Relaxed structures from a DFT study of Si on Ga's site next to a vacancy of Ga in Ga2O3 (C2/m)

They can include metastable forms and reference structures, such as a clean host or a free molecule. Learned potentials proposed many of the starting structures, and made any amorphous part.

A periodic cell (Ga66O102Si, charge -2), relaxed in HSE06:
169
Lattice="-3.3664 -4.563 -11.2802 -1.3865 -12.168 5.6401 -10.8923 6.084 -5.6401" pbc="T T T"
Ga -13.589 -1.503 -15.27
Ga -13.581 1.521 -15.263
O -13.121 -4.557 -13.492
O -13.115 -1.518 -13.49
O -13.124 1.515 -13.483
Ga -10.189 -2.991 -12.937
Ga -10.191 0.116 -12.933
O -9.235 -4.518 -12.6
O -9.241 -1.445 -12.643
Ga -13.457 -6.088 -12.349
Ga -13.445 -3.038 -12.332
Ga -13.433 0.001 -12.315
O -11.588 -6.077 -11.692
O -11.552 -3.045 -11.652
O -5.371 -4.49 -11.631
O -11.537 0.009 -11.642
O -7.355 -6.08 -11.046
O -13.614 -7.575 -10.924
O -13.616 -4.577 -10.919
O -7.483 -3.062 -10.888
O -13.595 -1.525 -10.915
Ga -11.734 -7.59 -10.27
Ga -11.729 -4.569 -10.27
Ga -11.708 -10.595 -10.211
Ga -5.67 -6.078 -10.214
Ga -5.585 -3.05 -10.237
Ga -11.691 -1.561 -10.209
Ga -11.687 1.512 -10.244
O -9.787 -10.507 -9.897
O -3.692 -6.075 -9.912
O -9.778 -1.666 -9.891
O -9.773 1.446 -9.917
O -9.891 -7.422 -9.707
O -9.888 -4.75 -9.706
Ga -8.812 -8.905 -9.59
Ga -8.808 -3.271 -9.584
Ga -8.822 -0.115 -9.627
O -12.037 -12.117 -9.07
O -12.117 -9.086 -9.089
O -5.884 -7.62 -9.066
O -11.836 -6.08 -9.055
O -5.9 -4.553 -9.053
O -12.113 -3.073 -9.085
O -5.889 -1.514 -9.077
O -12.012 -0.036 -9.073
O -11.989 3.026 -9.097
Si -10.2 -6.084 -8.46
O -8.564 -6.087 -7.865
O -8.388 -12.132 -7.847
O -8.287 -9.094 -7.835
O -8.282 -3.082 -7.831
O -8.362 -0.051 -7.85
Ga -5.466 -10.653 -7.312
Ga -11.592 -8.896 -7.336
Ga -5.441 -7.612 -7.299
Ga -5.44 -4.566 -7.291
Ga -11.588 -3.262 -7.33
Ga -5.432 -1.52 -7.297
Ga -11.567 -0.104 -7.291
Ga -11.567 2.987 -7.314
O -10.512 -7.417 -7.213
O -10.509 -4.745 -7.213
O -4.479 -12.176 -7.026
O -10.622 -10.501 -7.029
O -4.466 -9.139 -7.001
O -4.458 -6.092 -6.991
O -4.46 -3.049 -7.007
O -10.613 -1.66 -7.023
O -10.586 1.446 -7.019
O -10.592 4.525 -7.001
Ga -8.713 -13.68 -6.676
Ga -8.709 -10.606 -6.711
Ga -8.671 -7.598 -6.65
Ga -2.536 -3.033 -6.683
Ga -8.692 -1.572 -6.709
Ga -8.68 1.488 -6.695
Ga -8.666 -4.578 -6.649
O -6.812 -13.674 -6.02
O -6.805 -10.642 -6.005
O -12.916 -9.106 -6.032
O -6.784 -7.59 -6.001
O -6.786 -4.593 -5.996
O -6.79 -1.527 -6
O -6.798 1.517 -6.014
O -13.044 -6.087 -5.874
O -8.863 -12.176 -5.278
O -8.848 -9.122 -5.268
O -2.695 -4.577 -5.26
O -8.84 -3.057 -5.264
O -2.75 -1.594 -5.289
O -8.842 -0.016 -5.275
O -8.849 3.047 -5.266
O -8.812 -6.09 -5.228
Ga -6.967 -12.169 -4.605
Ga -6.955 -9.129 -4.588
Ga -13.107 -7.562 -4.632
Ga -6.943 -6.079 -4.571
Ga -6.954 -3.029 -4.573
Ga -6.957 0.007 -4.588
Ga -6.967 3.076 -4.585
O -5.047 -15.203 -4.273
O -5.05 -12.159 -4.289
O -5.041 -9.112 -4.279
O -11.165 -7.65 -4.32
O -5.029 -6.075 -4.254
O -11.173 -4.568 -4.322
O -5.057 -3.046 -4.273
O -11.173 -1.521 -4.28
O -5.055 0.038 -4.279
O -11.175 1.519 -4.271
Ga -4.068 -13.685 -3.989
Ga -4.066 -10.639 -3.981
Ga -10.21 -9.176 -3.982
Ga -4.041 -7.598 -3.968
Ga -10.227 -6.108 -4.027
Ga -4.043 -4.545 -3.963
Ga -10.211 -3.054 -3.99
Ga -4.077 -1.502 -4.015
Ga -10.194 0.002 -3.988
O -7.284 -10.65 -3.43
O -7.279 -7.611 -3.429
O -7.281 -4.554 -3.421
O -7.266 -1.506 -3.41
O -7.285 1.548 -3.434
O -3.595 -1.507 -2.272
O -3.608 -13.698 -2.227
O -3.624 -10.632 -2.214
O -9.748 -9.153 -2.206
O -3.622 -7.594 -2.189
O -9.768 -6.098 -2.23
O -3.621 -4.542 -2.184
O -9.752 -3.051 -2.219
O -3.658 1.538 -2.183
Ga -6.839 -7.607 -1.652
Ga -6.81 -10.665 -1.65
Ga -6.822 -4.55 -1.649
Ga -6.806 -1.497 -1.613
O -5.815 -12.177 -1.368
O -5.859 -9.124 -1.369
O -5.86 -6.084 -1.359
O -11.976 -4.559 -1.366
O -5.86 -3.037 -1.318
Ga -3.837 -12.173 -1.066
Ga -10.076 -7.612 -1.052
Ga -10.079 -4.575 -1.067
Ga -3.937 -9.129 -1.027
Ga -3.942 -6.06 -1.027
Ga -3.917 -2.975 -1.009
Ga -3.926 -0.042 -1.008
O -2.031 -9.152 -0.387
O -8.191 -7.589 -0.365
O -2.037 -6.111 -0.371
O -8.193 -4.547 -0.375
O -1.991 -3.122 -0.379
O -4.15 -10.567 0.379
O -4.104 -7.578 0.371
O -10.244 -6.077 0.36
O -4.11 -4.537 0.387
Ga -2.224 -10.713 1.009
Ga -2.199 -7.628 1.027
Ga -2.204 -4.56 1.027
O -6.448 -9.051 1.379
Ga -5.466 -10.591 1.674
Ga -5.466 -7.501 1.651
O -2.52 -9.147 2.184
O -2.519 -6.094 2.189
O -2.546 -12.181 2.272
Ga -2.064 -12.187 4.015
Ga -2.098 -9.143 3.963

A periodic cell (Ga66O102Si, charge -2), relaxed in DD-r2SCAN (26.5% exact exchange):
169
Lattice="-3.3153 -4.5262 -11.2031 -1.3831 -12.0698 5.6015 -10.7797 6.0349 -5.6015" pbc="T T T"
Ga -13.423 1.507 -15.16
O -12.966 -4.521 -13.4
O -12.961 -1.506 -13.4
O -12.97 1.5 -13.393
Ga -10.077 -2.965 -12.85
Ga -10.077 0.116 -12.845
O -9.13 -1.433 -12.559
O -9.123 -4.479 -12.52
Ga -13.308 -6.04 -12.265
Ga -13.295 -3.015 -12.248
Ga -13.282 0 -12.231
O -11.456 -6.029 -11.607
O -11.421 -3.023 -11.569
O -11.405 0.005 -11.558
O -5.301 -4.456 -11.548
O -7.278 -6.03 -10.967
O -13.471 -7.515 -10.853
O -13.472 -4.541 -10.85
O -7.395 -3.033 -10.817
O -13.449 -1.514 -10.845
Ga -11.61 -7.53 -10.201
Ga -11.605 -4.532 -10.2
Ga -5.516 -3.024 -10.166
Ga -11.561 1.5 -10.174
Ga -11.581 -10.511 -10.142
Ga -5.604 -6.03 -10.142
Ga -11.564 -1.548 -10.141
O -9.678 -10.422 -9.826
O -3.645 -6.026 -9.842
O -9.669 -1.655 -9.821
O -9.665 1.433 -9.846
O -9.783 -7.365 -9.639
O -9.78 -4.711 -9.639
Ga -8.718 -0.116 -9.56
Ga -8.705 -8.832 -9.525
Ga -8.701 -3.248 -9.52
O -11.914 -12.021 -9.008
O -11.994 -9.014 -9.026
O -5.82 -7.561 -9.002
O -11.718 -6.032 -8.993
O -5.835 -4.515 -8.989
O -11.989 -3.048 -9.023
O -5.825 -1.501 -9.013
O -11.89 -0.035 -9.011
O -11.87 3.001 -9.034
Si -10.089 -6.035 -8.402
O -8.287 -12.035 -7.793
O -8.188 -9.022 -7.781
O -8.459 -6.038 -7.81
O -8.184 -3.056 -7.777
O -8.263 -0.049 -7.796
Ga -5.408 -10.568 -7.261
Ga -11.476 -8.822 -7.284
Ga -11.473 -3.238 -7.279
Ga -11.453 2.963 -7.263
Ga -5.381 -7.552 -7.248
O -10.398 -7.359 -7.164
O -10.395 -4.705 -7.164
Ga -5.38 -4.53 -7.24
Ga -5.371 -1.508 -7.246
Ga -11.451 -0.104 -7.241
O -4.423 -12.079 -6.98
O -10.508 -10.415 -6.983
O -4.41 -9.067 -6.955
O -4.403 -3.025 -6.96
O -10.499 -1.648 -6.977
O -10.474 1.435 -6.973
O -10.479 4.488 -6.956
O -4.401 -6.044 -6.945
Ga -8.614 -10.522 -6.663
Ga -8.597 -1.558 -6.662
Ga -8.617 -13.57 -6.63
Ga -8.573 -7.538 -6.603
Ga -8.568 -4.54 -6.603
Ga -2.499 -3.011 -6.637
Ga -8.586 1.477 -6.648
O -6.735 -13.564 -5.974
O -6.728 -10.556 -5.959
O -12.782 -9.037 -5.986
O -6.706 -7.529 -5.954
O -6.707 -4.555 -5.95
O -6.712 -1.514 -5.955
O -6.72 1.505 -5.968
O -12.9 -6.04 -5.837
O -2.714 -1.579 -5.255
O -8.772 -12.075 -5.245
O -8.757 -9.047 -5.235
O -8.722 -6.041 -5.196
O -2.663 -4.541 -5.229
O -8.749 -3.033 -5.232
O -8.753 -0.017 -5.243
O -8.759 3.021 -5.234
Ga -6.895 -12.069 -4.572
Ga -6.882 -9.055 -4.555
Ga -12.974 -7.503 -4.601
Ga -6.885 0.006 -4.556
Ga -6.894 3.049 -4.554
Ga -6.87 -6.03 -4.539
Ga -6.881 -3.004 -4.541
O -4.997 -12.061 -4.257
O -11.054 -7.591 -4.284
O -11.062 -4.53 -4.287
O -4.995 -15.08 -4.242
O -4.988 -9.037 -4.247
O -4.975 -6.025 -4.222
O -5.002 -3.019 -4.241
O -11.063 -1.509 -4.249
O -5 0.038 -4.246
O -11.065 1.506 -4.239
Ga -4.018 -13.575 -3.962
Ga -4.017 -10.553 -3.955
Ga -10.101 -9.104 -3.954
Ga -10.121 -6.059 -4
Ga -10.102 -3.029 -3.963
Ga -4.024 -1.488 -3.985
Ga -10.087 0.002 -3.961
Ga -10.117 3.035 -3.964
Ga -3.99 -7.536 -3.941
Ga -3.992 -4.507 -3.935
O -7.216 -10.563 -3.404
O -7.211 -7.549 -3.403
O -7.214 -4.517 -3.396
O -7.199 -1.494 -3.384
O -7.219 1.535 -3.41
O -3.548 -1.496 -2.252
O -3.563 -13.59 -2.213
O -3.578 -10.544 -2.201
O -9.643 -9.078 -2.19
O -3.575 -7.532 -2.175
O -9.664 -6.049 -2.216
O -3.574 -4.505 -2.169
O -9.649 -3.027 -2.204
O -3.61 1.525 -2.169
Ga -6.746 -10.579 -1.637
Ga -6.776 -7.545 -1.64
Ga -6.76 -4.515 -1.638
Ga -6.741 -1.485 -1.601
O -5.753 -12.079 -1.361
O -5.798 -9.049 -1.361
O -5.8 -6.035 -1.352
O -11.861 -4.524 -1.36
O -5.8 -3.014 -1.314
Ga -3.794 -12.075 -1.06
Ga -9.981 -4.539 -1.059
Ga -3.896 -9.054 -1.02
Ga -9.978 -7.55 -1.044
Ga -3.901 -6.011 -1.019
Ga -3.88 -2.952 -0.999
Ga -3.888 -0.041 -0.999
O -2.009 -9.076 -0.38
O -8.11 -7.527 -0.358
O -2.015 -6.06 -0.364
O -8.114 -4.511 -0.369
O -1.972 -3.092 -0.37
O -4.11 -10.487 0.371
O -4.068 -7.519 0.365
O -10.15 -6.03 0.354
O -4.074 -4.503 0.381
Ga -2.203 -10.627 1
Ga -2.182 -7.568 1.02
Ga -2.186 -4.524 1.021
O -6.389 -8.979 1.372
Ga -5.412 -7.44 1.641
Ga -5.409 -10.507 1.663
O -2.509 -9.074 2.17
O -2.508 -6.046 2.175
O -2.534 -12.083 2.253
Ga -2.091 -9.071 3.936
Ga -2.059 -12.09 3.986

A periodic cell (Ga66O102Si, charge -2), relaxed in r2SCAN:
169
Lattice="-3.3555 -4.5596 -11.2827 -1.3864 -12.1589 5.6413 -10.8701 6.0794 -5.6413" pbc="T T T"
Ga -13.555 -1.501 -15.272
Ga -13.547 1.518 -15.265
O -13.075 -4.554 -13.495
O -13.069 -1.517 -13.494
O -13.078 1.512 -13.487
Ga -10.171 -2.989 -12.944
Ga -10.171 0.115 -12.938
O -9.216 -1.446 -12.65
O -9.211 -4.514 -12.608
Ga -13.427 -6.084 -12.353
Ga -13.414 -3.037 -12.337
Ga -13.401 0 -12.319
O -11.56 -6.074 -11.69
O -5.357 -4.493 -11.627
O -11.524 -3.044 -11.649
O -11.508 0.005 -11.638
O -7.358 -6.075 -11.04
O -13.589 -7.571 -10.932
O -13.59 -4.576 -10.928
O -7.468 -3.057 -10.897
O -13.568 -1.524 -10.924
Ga -11.71 -7.586 -10.274
Ga -11.705 -4.565 -10.273
Ga -11.683 -10.59 -10.212
Ga -5.662 -6.075 -10.218
Ga -5.572 -3.047 -10.237
Ga -11.666 -1.558 -10.212
Ga -11.663 1.513 -10.245
O -9.765 -10.501 -9.894
O -3.687 -6.071 -9.908
O -9.757 -1.665 -9.889
O -9.753 1.445 -9.914
O -9.867 -7.417 -9.712
O -9.864 -4.748 -9.712
Ga -8.786 -8.899 -9.59
Ga -8.783 -3.27 -9.585
Ga -8.798 -0.115 -9.627
O -12.027 -12.111 -9.072
O -12.106 -9.081 -9.09
O -5.888 -7.615 -9.067
O -11.819 -6.076 -9.053
O -5.904 -4.549 -9.055
O -12.102 -3.07 -9.087
O -5.891 -1.512 -9.077
O -12.004 -0.034 -9.075
O -11.982 3.026 -9.098
Si -10.178 -6.079 -8.461
O -8.536 -6.082 -7.869
O -8.328 -0.048 -7.851
O -8.351 -12.125 -7.848
O -8.253 -9.089 -7.836
O -8.249 -3.078 -7.833
Ga -5.459 -10.646 -7.315
Ga -11.572 -8.889 -7.338
Ga -5.433 -7.607 -7.303
Ga -5.431 -4.563 -7.296
Ga -11.569 -3.26 -7.333
Ga -5.422 -1.518 -7.3
Ga -11.548 -0.103 -7.295
Ga -11.552 2.986 -7.317
O -10.491 -7.411 -7.211
O -10.488 -4.742 -7.211
O -4.467 -12.168 -7.031
O -10.598 -10.494 -7.034
O -4.454 -9.133 -7.007
O -4.445 -6.088 -6.997
O -4.446 -3.047 -7.013
O -10.59 -1.658 -7.029
O -10.564 1.447 -7.025
O -10.569 4.522 -7.008
Ga -8.692 -13.672 -6.678
Ga -8.689 -10.6 -6.711
Ga -2.527 -3.033 -6.687
Ga -8.672 -1.569 -6.711
Ga -8.662 1.489 -6.696
Ga -8.65 -7.594 -6.65
Ga -8.645 -4.573 -6.649
O -6.794 -13.666 -6.013
O -6.787 -10.635 -5.999
O -12.887 -9.102 -6.026
O -6.765 -7.583 -5.995
O -6.767 -4.588 -5.991
O -6.771 -1.525 -5.996
O -6.779 1.516 -6.008
O -12.997 -6.084 -5.883
O -8.847 -12.164 -5.285
O -8.831 -9.115 -5.274
O -2.691 -4.572 -5.268
O -8.824 -3.054 -5.271
O -2.742 -1.587 -5.296
O -8.828 -0.016 -5.283
O -8.834 3.043 -5.273
O -8.796 -6.085 -5.233
Ga -6.954 -12.159 -4.604
Ga -6.941 -9.122 -4.587
Ga -13.079 -7.556 -4.634
Ga -6.928 -6.075 -4.57
Ga -6.939 -3.027 -4.574
Ga -6.943 0.006 -4.589
Ga -6.952 3.071 -4.586
O -5.039 -15.192 -4.269
O -5.041 -12.151 -4.285
O -5.031 -9.105 -4.275
O -11.144 -7.645 -4.315
O -5.018 -6.07 -4.25
O -11.152 -4.564 -4.317
O -5.045 -3.042 -4.269
O -11.154 -1.52 -4.276
O -5.044 0.037 -4.273
O -11.156 1.518 -4.267
Ga -4.054 -13.676 -3.986
Ga -4.052 -10.632 -3.979
Ga -10.184 -9.17 -3.979
Ga -4.026 -7.593 -3.967
Ga -10.202 -6.103 -4.023
Ga -4.028 -4.541 -3.96
Ga -10.185 -3.051 -3.988
Ga -4.059 -1.5 -4.01
Ga -10.17 0.002 -3.987
O -7.286 -10.642 -3.429
O -7.28 -7.605 -3.428
O -7.282 -4.55 -3.421
O -7.268 -1.506 -3.411
O -7.288 1.545 -3.436
O -3.57 -1.507 -2.267
O -3.581 -13.689 -2.227
O -3.597 -10.623 -2.215
O -9.711 -9.144 -2.205
O -3.596 -7.588 -2.19
O -9.732 -6.094 -2.229
O -3.595 -4.537 -2.183
O -9.717 -3.049 -2.219
O -3.631 1.534 -2.183
Ga -6.8 -10.658 -1.652
Ga -6.83 -7.602 -1.653
Ga -6.815 -4.548 -1.652
Ga -6.798 -1.496 -1.617
O -5.798 -12.168 -1.374
O -5.843 -9.117 -1.374
O -5.846 -6.079 -1.364
O -11.954 -4.557 -1.372
O -5.848 -3.035 -1.323
Ga -3.823 -12.164 -1.063
Ga -10.057 -7.605 -1.051
Ga -10.06 -4.572 -1.066
Ga -3.927 -9.122 -1.03
Ga -3.932 -6.056 -1.028
Ga -3.912 -2.973 -1.006
Ga -3.921 -0.043 -1.006
O -2.024 -9.144 -0.381
O -8.172 -7.583 -0.357
O -2.031 -6.104 -0.364
O -8.176 -4.546 -0.369
O -1.988 -3.111 -0.369
O -4.142 -10.568 0.37
O -4.099 -7.575 0.365
O -10.228 -6.074 0.355
O -4.106 -4.535 0.382
Ga -2.217 -10.706 1.007
Ga -2.197 -7.623 1.029
Ga -2.203 -4.557 1.031
O -6.435 -9.047 1.384
Ga -5.448 -10.586 1.677
Ga -5.451 -7.497 1.655
O -2.534 -9.142 2.184
O -2.534 -6.091 2.191
O -2.56 -12.172 2.268
Ga -2.071 -12.179 4.011
Ga -2.102 -9.138 3.961
